Relaxed surfaces of Zr5Hg3 (I4/mcm)

Miller indices refer to the conventional cell with roughly a = 11.2 Å, c = 5.5 Å. A slab's termination, or an adsorbate's site, needn't be the most stable one. Unless it was free, the lattice is the bulk crystal's, which may come from another functional.

A (101) slab (18 Hg and 30 Zr atoms, net moment 18.8 μB), relaxed in r2SCAN:
48
Lattice="8.4635 0 0 0.8936 8.4162 0 0 0 29.0369" pbc="T T F"
Zr 4.043 0.192 7.861
Hg 1.309 1.234 8.033
Hg 8.961 5.651 8.082
Zr 5.95 5.563 8.338
Zr 2.846 3.821 8.398
Zr 7.001 0.05 8.604
Hg 5.546 2.565 8.771
Zr 2.975 6.793 9.259
Zr 8.265 3.221 9.834
Hg 5.589 7.539 10.53
Zr 3.154 1.682 10.621
Hg 0.475 0.447 10.739
Zr 5.118 4.657 10.812
Zr 8.216 6.228 10.985
Hg 2.139 4.497 11.248
Zr 6.197 1.365 11.658
Zr 3.174 7.11 12.46
Hg 7.147 3.959 12.849
Zr 1.058 2.224 13.122
Zr 4.215 3.815 13.278
Hg 8.905 8.026 13.261
Zr 6.153 6.774 13.46
Hg 3.784 0.927 13.687
Zr 1.068 5.189 14.131
Zr 6.502 1.619 14.906
Hg 3.786 5.882 15.349
Zr 1.417 0.035 15.577
Zr 3.355 2.994 15.759
Hg 8.022 7.199 15.776
Zr 6.511 4.585 15.915
Hg 0.423 2.85 16.188
Zr 5.289 8.115 16.577
Zr 1.373 5.444 17.379
Hg 5.431 2.311 17.789
Zr 7.817 0.581 18.052
Zr 2.452 2.151 18.225
Hg 7.095 6.362 18.298
Zr 4.416 5.126 18.416
Hg 2.875 7.686 18.507
Zr 7.769 3.588 19.203
Zr 4.595 0.016 19.778
Hg 2.024 4.243 20.266
Zr 9.032 6.759 20.433
Zr 4.724 2.988 20.639
Zr 1.62 1.245 20.699
Hg 7.072 1.158 20.955
Hg 6.261 5.575 21.004
Zr 3.527 6.617 21.176

A (110) slab (12 Hg and 20 Zr atoms, net moment 14 μB), relaxed in r2SCAN:
32
Lattice="5.5002 0 0 2.7501 8.0043 0 0 0 31.0085" pbc="T T F"
Hg 1.375 0 7.719
Hg 5.5 4.002 8.737
Zr 2.779 2.518 8.809
Zr 2.721 5.487 8.809
Zr 5.463 1.186 9.971
Zr 5.537 6.818 9.971
Hg 2.751 1.365 11.542
Zr 1.38 3.985 11.463
Zr 4.12 4.02 11.463
Hg 2.749 6.639 11.542
Zr 5.506 1.147 13.073
Zr 5.495 6.857 13.073
Hg 5.5 4.002 14.101
Zr 2.752 2.442 14.383
Zr 2.749 5.563 14.383
Hg 1.375 0 15.511
Hg 4.125 0 15.498
Zr 5.502 2.442 16.625
Zr 5.499 5.563 16.625
Hg 2.75 4.002 16.908
Zr 2.755 1.147 17.936
Zr 2.745 6.857 17.936
Hg 5.501 1.365 19.466
Zr 4.13 3.985 19.546
Zr 6.871 4.02 19.546
Hg 5.499 6.639 19.466
Zr 2.713 1.186 21.037
Zr 2.787 6.818 21.037
Zr 5.529 2.518 22.199
Zr 5.472 5.487 22.199
Hg 2.75 4.002 22.272
Hg 4.125 0 23.289

A (001) slab (24 Hg and 40 Zr atoms, net moment 30.9 μB), relaxed in r2SCAN:
64
Lattice="11.3197 0 0 0 11.3197 0 0 0 26.0004" pbc="T T F"
Hg 0 0 7.233
Zr 0 5.66 7.629
Hg 1.892 3.75 8.881
Hg 9.427 7.57 8.881
Zr 2.449 0.874 9.032
Hg 7.614 1.871 8.954
Zr 10.507 2.562 8.986
Zr 0.813 8.758 8.986
Hg 3.706 9.449 8.954
Zr 8.87 10.446 9.032
Zr 4.757 3.006 9.113
Zr 8.363 4.753 9.067
Zr 2.957 6.567 9.067
Zr 6.563 8.314 9.113
Hg 5.66 5.66 9.888
Zr 5.66 0 10.116
Hg 0 0 10.285
Zr 0 5.66 10.259
Zr 3.161 4.752 11.546
Zr 8.159 6.568 11.546
Zr 6.538 3.134 11.559
Zr 4.782 8.185 11.559
Zr 8.814 0.881 11.719
Hg 3.796 1.816 11.655
Zr 0.913 2.484 11.718
Hg 9.475 3.771 11.668
Hg 1.845 7.549 11.668
Zr 10.407 8.836 11.718
Hg 7.524 9.504 11.655
Zr 2.506 10.439 11.719
Hg 5.66 5.66 12.853
Zr 5.66 0 12.984
Zr 0 5.66 13.016
Hg 0 0 13.148
Hg 7.505 1.889 14.332
Zr 4.747 3.176 14.283
Hg 1.864 3.844 14.346
Zr 8.166 4.779 14.282
Zr 3.154 6.541 14.282
Hg 9.456 7.475 14.346
Zr 6.573 8.143 14.283
Hg 3.815 9.431 14.332
Zr 10.441 2.525 14.442
Zr 0.878 8.794 14.442
Zr 2.499 0.908 14.455
Zr 8.821 10.412 14.455
Zr 5.66 0 15.742
Hg 5.66 5.66 15.716
Zr 0 5.66 15.885
Hg 0 0 16.113
Zr 8.617 0.907 16.934
Zr 0.903 2.654 16.887
Zr 10.417 8.666 16.887
Zr 2.703 10.413 16.934
Zr 6.473 3.098 17.014
Hg 9.366 3.789 17.047
Zr 3.21 4.786 16.969
Zr 8.109 6.534 16.969
Hg 1.954 7.531 17.047
Zr 4.847 8.222 17.014
Hg 3.767 1.91 17.119
Hg 7.552 9.409 17.119
Zr 5.66 0 18.371
Hg 5.66 5.66 18.767

A (112) slab (24 Hg and 40 Zr atoms, net moment 23.7 μB), relaxed in r2SCAN with the first 24 atoms held:
64
Lattice="8.4635 0 0 0 16.0085 0 0 0 25.4035" pbc="T T F"
Zr 6.498 2.435 11.033
Zr 6.498 5.57 11.033
Hg 6.264 12.006 10.953
Zr 3.338 4.002 11.401
Zr 3.338 12.006 11.401
Zr 0.178 10.439 11.769
Zr 0.178 13.574 11.769
Hg 0.412 4.002 11.85
Zr 1.409 1.133 12.192
Zr 1.409 6.871 12.192
Hg 7.123 0 12.702
Hg 7.123 8.004 12.702
Hg 2.891 9.385 12.702
Hg 2.891 14.628 12.702
Zr 4.374 1.133 13.211
Zr 4.374 6.871 13.211
Hg 5.37 4.002 13.553
Zr 5.605 10.439 13.634
Zr 5.605 13.574 13.634
Zr 2.445 4.002 14.002
Zr 2.445 12.006 14.002
Zr 7.748 2.435 14.37
Zr 7.748 5.57 14.37
Hg 7.982 12.006 14.451
Hg 2.804 14.83 6.925
Hg 4.652 9.883 7.905
Zr 5.37 15.905 8.267
Hg 7.25 4.116 8.418
Zr 5.899 6.924 8.404
Zr 4.416 12.764 8.631
Zr 7.461 13.563 8.64
Zr 7.434 10.526 8.786
Zr 4.403 3.982 8.877
Hg 1.457 11.996 9.175
Zr 1.114 2.484 9.339
Zr 1.213 5.501 9.369
Zr 2.334 9.162 9.724
Hg 8.012 0.096 9.794
Hg 8.148 7.947 9.846
Zr 2.306 14.866 9.754
Hg 3.756 1.39 10.133
Hg 3.732 6.624 10.155
Zr 5.321 9.103 10.72
Zr 5.291 14.8 10.781
Zr 0.491 9.213 14.622
Zr 0.462 14.91 14.684
Hg 2.05 1.38 15.249
Hg 2.026 6.615 15.271
Hg 6.098 0.057 15.557
Hg 6.234 7.908 15.609
Zr 3.477 9.147 15.65
Zr 3.449 14.851 15.68
Zr 4.569 2.503 16.035
Zr 4.668 5.52 16.065
Hg 4.325 12.017 16.228
Zr 1.38 4.022 16.527
Zr 6.813 13.487 16.617
Zr 6.785 10.45 16.763
Zr 1.367 11.249 16.772
Zr 8.347 1.08 16.999
Hg 6.996 3.889 16.986
Zr 0.413 8.107 17.137
Hg 1.13 14.13 17.498
Hg 2.978 9.183 18.478

A (111) slab (30 Hg and 50 Zr atoms, net moment 35.1 μB), relaxed in r2SCAN:
80
Lattice="12.5853 0 0 -2.4038 12.3536 0 0 0 26.3328" pbc="T T F"
Hg 5.679 7.509 7.725
Hg 8.085 3.675 8.322
Hg 0.63 9.894 8.342
Zr 10.966 4.611 8.421
Zr 0.295 6.892 8.42
Hg 4.519 11.868 8.415
Zr 1.289 0.109 8.642
Zr 1.743 3.759 8.631
Zr 5.178 4.65 8.611
Zr 7.173 9.942 8.658
Hg 3.939 1.85 9.046
Zr 9.445 1.1 9.096
Zr 3.442 9.067 9.06
Zr 8.314 6.639 9.157
Zr 10.38 9.128 9.159
Hg 12.081 2.18 9.711
Hg 2.89 6.252 9.716
Zr 6.649 1.79 10.427
Zr 2.219 11.631 10.427
Hg 10.877 6.605 10.616
Zr 5.486 7.362 10.727
Zr 9.07 11.73 10.655
Zr 0.636 4.672 10.937
Hg 6.972 4.692 10.871
Hg -0.564 10.776 10.899
Zr 5.711 10.875 10.862
Zr 9.772 3.795 11.07
Zr 0.848 8.201 11.075
Zr 1.955 1.436 11.313
Hg 7.974 8.978 11.266
Zr 4.042 3.959 11.352
Hg 9.145 1.043 12.075
Hg 3.423 9.356 12.068
Zr 8.585 6.453 12.695
Zr 10.568 8.869 12.697
Hg 4.576 1.407 12.778
Zr 11.741 2.15 12.941
Zr 2.831 6.589 12.932
Zr -0.582 5.668 13.177
Hg 5.708 5.675 13.182
Hg -1.819 11.865 13.151
Zr 4.471 11.872 13.155
Zr 7.137 3.036 13.392
Zr 1.057 10.951 13.4
Hg 1.717 3.78 13.555
Zr 5.906 8.671 13.636
Zr 7.889 11.087 13.637
Hg 9.733 4.143 14.257
Hg 0.466 8.183 14.265
Zr 2.25 1.228 14.981
Zr 4.338 3.75 15.02
Hg 8.5 8.562 15.067
Zr 9.106 1.392 15.263
Zr 3.041 9.339 15.258
Zr 5.656 0.514 15.396
Hg 4.453 6.764 15.434
Hg 11.906 0.494 15.462
Zr 10.763 6.665 15.471
Zr -1.597 10.178 15.606
Zr 7.405 5.81 15.678
Hg 5.598 10.935 15.717
Zr -0.357 3.396 15.906
Zr 1.67 5.909 15.906
Hg 6.797 3.006 16.622
Hg 0.999 11.288 16.617
Zr 9.433 4.086 17.237
Zr 6.094 8.412 17.174
Zr 8.161 10.901 17.176
Hg 2.354 3.336 17.287
Zr 0.447 8.472 17.273
Zr 1.115 0.536 17.721
Zr 4.55 1.428 17.702
Zr 5.004 5.078 17.691
Zr 9.301 7.598 17.675
Zr 7.912 0.575 17.912
Hg -0.63 5.672 17.918
Zr 3.594 10.648 17.913
Hg 10.793 1.511 18.011
Hg 3.259 7.646 17.99
Hg -1.79 10.031 18.608

A (211) slab (18 Hg and 30 Zr atoms, net moment 21.7 μB), relaxed in r2SCAN:
48
Lattice="8.4635 0 0 -2.6808 11.1781 0 0 0 26.1089" pbc="T T F"
Hg 3.75 5.827 7.66
Zr 1.098 4.418 7.871
Hg -1.234 8.263 8.185
Hg 7.138 2.742 8.252
Zr 4.19 2.792 8.46
Zr 6.458 5.555 9.008
Zr 1.426 7.302 8.984
Zr 0.465 10.749 9.196
Zr 4.403 7.999 9.631
Zr 1.172 2.089 9.798
Zr 6.105 0.315 9.897
Hg -2.282 10.307 9.964
Zr 3.333 4.673 10.331
Hg 0.363 4.986 10.697
Hg 3.786 1.917 11.216
Zr 6.432 3.321 11.213
Zr -0.692 7.833 11.245
Hg 2.024 9.287 11.183
Hg 5.365 6.2 11.869
Hg 8.035 0.912 12.049
Zr 2.437 6.48 12.179
Zr -0.397 10.858 12.441
Zr 4.751 9.18 12.516
Zr 1.398 3.177 12.846
Zr 5.278 0.454 13.263
Zr -0.756 5.629 13.592
Zr 4.393 3.951 13.668
Zr 1.559 8.329 13.93
Hg 7.105 2.719 14.06
Hg -1.37 8.609 14.24
Zr 0.245 0.31 14.896
Hg 2.89 1.714 14.893
Hg 1.971 5.522 14.926
Zr 4.687 6.976 14.864
Hg 3.632 9.823 15.412
Zr 0.663 10.136 15.778
Hg 6.278 4.502 16.144
Zr 0.571 3.316 16.212
Zr 5.505 1.541 16.311
Zr -0.407 6.81 16.478
Zr 3.531 4.06 16.913
Zr 2.57 7.507 17.125
Zr 6.001 9.254 17.101
Zr 2.486 0.839 17.649
Hg 8.002 0.889 17.857
Hg 5.229 6.546 17.924
Zr 2.898 10.391 18.238
Hg 0.245 8.982 18.449

A (301) slab (24 Hg and 40 Zr atoms, net moment 25.6 μB), relaxed in r2SCAN:
64
Lattice="11.3197 0 0 5.6599 10.0051 0 0 0 27.5006" pbc="T T F"
Hg 1.713 2.559 7.777
Hg 5.776 6.379 8.115
Zr 4.696 1.942 8.319
Zr 14.237 8.269 8.429
Zr 3.215 5.096 8.555
Zr 11.519 6.298 8.559
Zr 10.259 1.547 8.831
Hg 7.45 1.11 9.014
Hg 9.369 4.457 9.137
Hg 5.706 8.875 9.503
Zr 6.509 3.953 9.66
Zr 11.186 8.924 9.717
Zr 8.249 7.272 9.794
Zr 2.573 0.569 9.933
Zr 12.174 3.726 10.25
Hg 3.752 3.32 10.793
Hg 13.153 6.794 10.784
Zr 4.742 6.298 11.13
Zr 14.506 9.464 11.23
Hg 11.346 1.035 11.44
Zr 5.687 1.13 11.474
Zr 8.779 2.732 11.49
Zr 10.405 6.078 11.678
Hg 7.526 5.56 12.134
Hg 9.485 8.993 12.161
Zr 6.604 8.508 12.583
Zr 2.503 1.715 12.997
Zr 5.66 3.402 13.029
Hg 11.289 3.369 13.005
Zr 13.851 5.035 13.033
Zr 12.225 8.328 13.249
Hg 15.116 7.868 13.704
Hg 7.524 1.203 13.797
Zr 10.415 0.743 14.252
Zr 8.789 4.037 14.468
Zr 5.66 5.669 14.472
Hg 11.35 5.703 14.495
Zr 8.816 7.356 14.503
Zr 4.716 0.563 14.917
Hg 1.835 0.078 15.34
Hg 3.794 3.511 15.367
Zr 12.235 2.993 15.822
Zr 13.86 6.339 16.01
Zr 5.633 7.941 16.026
Hg 11.294 8.037 16.061
Zr 13.794 9.612 16.271
Zr 6.578 2.773 16.371
Hg 9.486 2.277 16.717
Hg 7.568 5.751 16.707
Zr 10.465 5.345 17.25
Zr 8.747 8.502 17.568
Zr 3.071 1.799 17.706
Zr 0.134 0.147 17.783
Zr 4.811 5.118 17.84
Hg 5.614 0.196 17.998
Hg 13.271 4.614 18.364
Hg 15.19 7.961 18.487
Zr 12.38 7.524 18.67
Zr 11.12 2.773 18.941
Zr 8.105 3.975 18.945
Zr 8.402 0.802 19.071
Zr 6.624 7.129 19.181
Hg 5.543 2.692 19.385
Hg 9.607 6.512 19.723

A (411) slab (30 Hg and 50 Zr atoms, net moment 33.7 μB), relaxed in r2SCAN:
80
Lattice="11.495 0 0 1.6259 12.4798 0 0 0 26.3495" pbc="T T F"
Hg 8.695 7.068 7.541
Zr 7.955 0.846 7.934
Zr 3.618 9.041 7.861
Hg 12.087 9.978 7.858
Zr 5.736 5.939 8.145
Hg 10.613 1.847 8.242
Zr 6.372 11.818 8.249
Hg 2.912 1.889 8.273
Zr 0.903 4.195 8.383
Zr 8.609 4.243 8.415
Hg 6.518 8.771 8.527
Zr 2.833 12.013 8.473
Zr 9.136 10.024 8.608
Hg 2.715 6.485 8.674
Zr 5.809 2.548 8.793
Zr 11.269 7.235 9.053
Zr 11.415 11.872 10.037
Zr 3.775 4.029 10.132
Hg 4.7 10.27 10.189
Hg 6.68 0.145 10.367
Zr 8.377 7.116 10.55
Zr 1.909 8.975 10.456
Zr 0.809 2.204 10.644
Hg 6.593 4.702 10.703
Hg 10.461 4.767 10.685
Zr 4.867 7.346 10.714
Zr 8.654 2.373 10.789
Zr 3.69 0.586 10.949
Hg 10.346 9.387 11.165
Zr 1.793 5.521 11.358
Hg 2.647 11.736 11.369
Zr 7.31 10.083 11.462
Zr 5.821 2.345 12.417
Zr 11.29 6.951 12.543
Hg 10.518 0.732 12.577
Hg 2.776 3.101 12.752
Zr 8.319 5.15 13.043
Zr 9.47 11.862 12.96
Zr 4.421 10.041 13.145
Zr 4.752 5.377 13.204
Hg 2.626 7.711 13.177
Hg 6.547 7.707 13.172
Zr 12.349 10.268 13.307
Zr 11.199 3.557 13.39
Hg 6.398 12.317 13.598
Hg 8.524 2.207 13.773
Zr 9.378 8.467 13.806
Zr 1.726 0.594 13.932
Zr 1.863 5.335 14.887
Hg 6.527 3.682 14.981
Zr 7.38 9.897 14.992
Hg 10.323 6.031 15.185
Zr 3.858 2.352 15.4
Zr 10.388 0.565 15.56
Zr 4.307 8.072 15.636
Hg 2.58 10.717 15.646
Zr 6.738 0.735 15.706
Hg 10.207 10.651 15.665
Zr 12.292 8.302 15.8
Zr 7.264 6.443 15.893
Hg 0.868 2.793 15.983
Hg 4.473 5.149 16.161
Zr 5.398 11.389 16.218
Zr 9.253 3.546 16.313
Zr 9.399 8.183 17.297
Zr 1.738 0.39 17.556
Zr 11.533 5.394 17.742
Hg 6.458 8.933 17.676
Hg 2.655 6.647 17.823
Zr 6.34 3.406 17.877
Zr 12.059 11.175 17.935
Zr 8.271 11.223 17.967
Hg 4.635 1.049 18.076
Hg 8.429 1.091 18.107
Zr 2.801 3.6 18.1
Zr 3.438 9.48 18.205
Zr 11.087 2.093 18.415
Hg 8.581 5.44 18.492
Zr 5.555 6.378 18.488
Hg 11.973 8.35 18.808

A (321) slab (24 Hg and 40 Zr atoms, net moment 32.1 μB), relaxed in r2SCAN:
64
Lattice="8.4635 0 0 3.9955 15.2703 0 0 0 24.9176" pbc="T T F"
Hg 3.769 4.761 7.614
Hg 7.179 7.187 7.557
Zr 8.978 15.107 7.848
Hg 2.101 0.45 7.91
Zr 8.902 9.83 8.041
Zr 6.819 12.615 7.969
Zr 1.065 3.309 8.145
Zr 3.468 10.803 8.54
Zr 9.905 6.514 8.552
Hg 7.117 1.711 8.717
Hg 6.166 9.682 8.747
Zr 3.889 14.067 8.893
Zr 6.509 4.695 8.954
Zr 4.409 7.346 9.011
Hg 9.651 12.609 8.966
Zr 4.199 2.123 9.174
Hg 10.512 8.956 10.218
Hg 5.394 11.904 10.401
Zr 3.347 4.289 10.506
Zr 7.208 14.342 10.472
Zr 1.008 1.652 10.635
Zr 7.78 7.637 10.599
Hg 8.852 4.712 10.765
Zr 10.176 15.177 10.943
Zr 8.108 10.876 10.985
Zr 4.746 9.218 11.511
Zr 6.466 3.219 11.634
Hg 5.386 6.152 11.601
Zr 11.055 11.816 11.566
Zr 2.457 6.497 11.839
Hg 4.508 14.176 11.775
Hg 3.753 1.812 12.067
Hg 8.706 13.459 12.851
Hg 7.951 1.094 13.143
Zr 10.002 8.774 13.079
Hg 7.073 9.118 13.317
Zr 5.993 12.051 13.283
Zr 1.404 3.455 13.351
Zr 7.713 6.052 13.407
Zr 4.351 4.395 13.933
Zr 2.283 0.093 13.974
Hg 3.607 10.558 14.152
Zr 4.679 7.634 14.318
Zr 11.451 13.618 14.283
Zr 5.251 0.929 14.445
Zr 9.112 10.981 14.412
Hg 7.065 3.367 14.517
Hg 1.947 6.314 14.699
Zr 8.26 13.147 15.744
Zr 8.05 7.925 15.907
Zr 8.57 1.203 16.024
Hg 2.808 2.661 15.951
Zr 5.95 10.576 15.964
Hg 6.293 5.588 16.171
Hg 5.342 13.56 16.2
Zr 8.991 4.467 16.377
Zr 2.554 8.756 16.365
Zr 11.394 11.961 16.772
Zr 5.64 2.655 16.948
Zr 3.557 5.441 16.877
Hg 10.358 14.82 17.008
Zr 3.481 0.163 17.07
Hg 8.69 10.509 17.304
Hg 5.28 8.083 17.361
